Relaxed structures: I4/mmm In(001) on Fm-3m Rh(111)

3 cells of In(001) on 5 of Rh(111), with [110] along [1-21]; the film is strained by −0.6% and −4.4% in the plane and +5.5% along its normal. The learned potential PET-MAD placed the film on the substrate, for up to three pairs of terminations. DFT then relaxed up to 6 Å on each side of the interface, with the rest of the substrate held and the rest of the film rigid, and the same atoms of each slab alone.

The interface (In15Rh30), relaxed in r2SCAN+rVV10:
45
Lattice="0 4.6473 0 -6.7078 -2.3237 0 0 0 35.84" pbc="T T F"
Rh -5.364 -1.55 6.543
Rh -6.706 0.774 6.543
Rh -4.022 0.774 6.543
Rh -1.339 0.774 6.543
Rh -2.681 3.098 6.543
Rh -6.707 -0.777 8.682
Rh -4.024 -0.777 8.682
Rh -5.366 1.547 8.682
Rh -2.682 1.547 8.682
Rh -1.341 3.87 8.682
Rh -6.702 -2.319 10.845
Rh -5.36 0.005 10.845
Rh -2.677 0.005 10.845
Rh -4.019 2.328 10.845
Rh -1.336 2.328 10.845
Rh -5.357 -1.539 13.036
Rh -6.698 0.787 13.034
Rh -4.017 0.783 13.046
Rh -1.332 0.785 13.037
Rh -2.673 3.106 13.046
Rh -6.7 -0.759 15.206
Rh -4.02 -0.77 15.219
Rh -5.359 1.563 15.217
Rh -2.673 1.553 15.219
Rh -1.336 3.886 15.216
Rh -6.697 -2.286 17.366
Rh -5.368 0.019 17.392
Rh -2.684 -0.021 17.406
Rh -4.001 2.302 17.406
Rh -1.317 2.343 17.393
In -6.697 1.055 19.637
In -4.399 -1.027 19.664
In -2.287 1.295 19.664
In -6.7 -1.158 22.003
In -4.47 1.248 22.058
In -2.208 3.572 22.058
In -4.464 -1.079 24.481
In -6.7 1.245 24.481
In -2.228 1.245 24.481
In -6.7 -1.085 26.923
In -4.465 1.239 26.923
In -2.229 3.563 26.923
In -4.464 -1.08 29.372
In -6.7 1.244 29.372
In -2.228 1.244 29.372

The strained slab of I4/mmm In(001) alone (In15), relaxed in r2SCAN+rVV10:
15
Lattice="0 4.6473 0 -6.7078 -2.3237 0 0 0 23.04" pbc="T T F"
In -4.475 -1.058 6.637
In -2.236 1.262 6.636
In -0.002 3.579 6.646
In -0.002 1.249 9.089
In -4.477 1.256 9.088
In -2.245 3.577 9.086
In -4.467 -1.062 11.513
In -6.703 1.261 11.513
In -2.231 1.261 11.513
In -6.704 -1.068 13.955
In -4.468 1.256 13.955
In -2.232 3.579 13.955
In -4.467 -1.063 16.404
In -6.703 1.26 16.404
In -2.231 1.26 16.404
